Relaxed surfaces of Cu2NiO4 (C2/c)

Miller indices refer to the conventional cell with roughly a = 7.5 Å, b = 9.7 Å, c = 5.4 Å, beta = 133.4°. A slab's termination, or an adsorbate's site, needn't be the most stable one. Unless it was free, the lattice is the bulk crystal's, which may come from another functional.

A (20-1) slab (24 Cu, 12 Ni and 48 O atoms), relaxed in r2SCAN+U:
84
Lattice="6.1539 0 0 -2.673 12.014 0 0 0 25.1548" pbc="T T F"
O 2.517 2.878 6.606
Cu 1.076 1.777 6.839
O 2.675 7.915 7.041
Cu 4.125 2.335 7.113
O 2.197 8.995 7.482
O 1.535 0.168 7.566
O -0.434 2.034 7.761
O 1.14 4.549 8.148
O -0.088 10.148 8.151
Ni -2.05 10.745 8.331
Ni -0.767 4.841 8.44
Cu 0.488 11.88 8.395
Cu 2.141 3.072 8.543
O -0.094 6.617 8.597
O 3.409 1.67 8.824
Cu 1.692 6.102 8.927
Cu 0.927 8.83 8.916
O 2.219 11.591 9.129
O 3.529 5.558 9.285
Ni 5.326 1.619 9.672
O 2.015 7.631 9.793
O 5.186 3.721 10.034
O 3.808 9.849 9.962
Ni -1.406 7.124 10.076
O 1.49 2.851 10.263
O -0.169 8.733 10.419
Cu 2.224 10.46 10.624
Cu 3.575 4.375 10.726
Cu 0.607 4.395 10.83
Cu -0.802 10.464 10.758
O 1.159 0.131 11.067
O -0.214 6.024 11.324
O 0.726 11.098 11.441
O 5.174 1.356 11.641
O 2.102 5.056 11.574
Ni 2.321 1.642 11.719
Ni 1.044 7.686 11.687
O 3.853 7.249 11.899
O 2.298 9.308 12.068
O 3.634 3.227 12.167
Cu 3.412 11.98 12.413
Cu 5.421 2.923 12.575
Cu 4.085 8.93 12.575
Cu 4.758 5.88 12.737
O 1.055 2.619 12.983
O -0.282 8.552 13.082
O -1.837 10.611 13.251
Ni 2.367 4.204 13.431
O -0.485 4.489 13.509
Ni 0.972 10.174 13.463
O 2.587 0.79 13.576
O 1.289 6.763 13.708
O 2.23 11.836 13.826
O 3.529 5.715 14.082
Cu 4.082 1.45 14.32
Cu 1.113 1.471 14.424
Cu 2.817 7.396 14.392
Cu -0.209 7.4 14.525
O 2.184 9.127 14.73
O 3.199 2.995 14.887
O 5.656 2.125 15.116
Ni 3.422 10.735 15.073
O 4.361 8.012 15.188
O 0.001 10.229 15.357
Ni -0.638 4.227 15.478
O 1.16 0.288 15.865
O -0.204 6.269 16.021
Cu 1.089 9.03 16.233
Cu 0.323 11.758 16.223
O 1.28 4.176 16.326
Cu 2.548 2.773 16.607
O 2.11 11.243 16.553
Ni 5.455 1.005 16.71
Cu 1.528 5.98 16.755
Ni 4.066 7.115 16.819
O 3.548 1.297 17.002
O 2.104 7.712 16.999
O 5.123 3.813 17.389
O 3.154 5.678 17.584
O -0.18 8.866 17.668
Cu 0.563 3.512 18.037
O -0.658 9.946 18.108
Cu 3.613 4.069 18.311
O 2.172 2.968 18.544

A (31-2) slab (24 Cu, 12 Ni and 48 O atoms, net moment 0.2 μB), relaxed in r2SCAN+U with the first 35 atoms held:
84
Lattice="6.1539 0 0 1.1028 9.7652 0 0 0 27.8695" pbc="T T F"
O 2.371 8.832 11.389
O 5.796 0.894 11.498
O 3.548 2.056 11.587
Cu 4.149 8.349 11.676
O 3.647 4.878 11.765
O 1.4 6.039 11.854
O 5.928 7.866 11.964
O 1.502 2.957 12.585
Ni 4.802 3.356 12.622
Cu 2.378 1.367 12.805
Cu 2.929 6.25 12.805
Cu 6.006 6.25 12.805
Ni 1.057 9.144 12.989
O 4.356 9.543 13.026
O 6.085 4.633 13.647
O 4.459 6.46 13.757
O 2.212 7.622 13.846
Cu 1.71 4.15 13.935
O 1.208 0.679 14.024
O 5.114 1.84 14.113
O 3.488 3.667 14.222
O 6.32 8.523 14.843
Ni 3.465 8.922 14.88
Cu 0.49 2.051 15.064
Cu 3.567 2.051 15.064
Cu 1.042 6.933 15.064
Ni 4.772 4.945 15.248
O 1.917 5.344 15.285
O 3.646 0.434 15.906
O 2.02 2.261 16.015
O 5.926 3.423 16.104
Cu 6.527 9.717 16.193
O 6.025 6.245 16.282
O 3.778 7.407 16.371
O 2.152 9.234 16.481
O 1.378 0.81 7.312
O 5.228 4.981 7.272
O 3.683 6.663 7.57
O 5.399 1.568 7.942
Cu 3.664 4.962 8.163
Cu 6.677 5.287 8.2
Cu 0.076 0 8.275
Ni 2.533 1.896 8.352
O 2.004 8.196 8.605
O 3.841 3.256 8.832
Ni 3.931 8.156 8.775
O 2.06 4.953 9.038
Cu 5.577 2.808 9.237
O 5.987 6.425 9.42
O 6.034 9.132 9.415
O 2.747 0.358 9.623
O 1.156 2.346 9.715
Ni 1.022 7.693 10.298
O 3.835 7.101 10.417
Cu 4.293 0.706 10.548
Cu 4.814 5.582 10.522
Cu 1.183 0.696 10.558
O 5.766 4.006 10.664
Ni 1.665 4.13 10.89
Ni 1.768 4.519 17.108
O 3.774 4.269 17.176
Cu 4.737 2.697 17.342
Cu 5.288 7.598 17.278
Ni 2.322 0.724 17.351
Cu 2.312 7.687 17.399
O 5.681 1.138 17.57
O 6.827 7.824 18.249
O 4.469 8.916 18.309
O 3.456 1.889 18.425
O 2.571 6.201 18.369
Cu 4.177 5.266 18.705
O 1.129 4.361 19.022
Ni 4.612 0.423 19.248
Ni 0.74 6.223 19.319
O 4.874 3.799 19.659
O 4.997 6.473 19.845
Cu 6.473 2.983 19.895
Cu 3.332 2.943 19.983
Cu 3.983 8.047 19.97
O 2.263 8.627 20.336
O 5.895 1.29 20.422
Cu 1.472 0.6 20.589
O 3.225 0.039 20.717
O 1.818 2.384 20.741
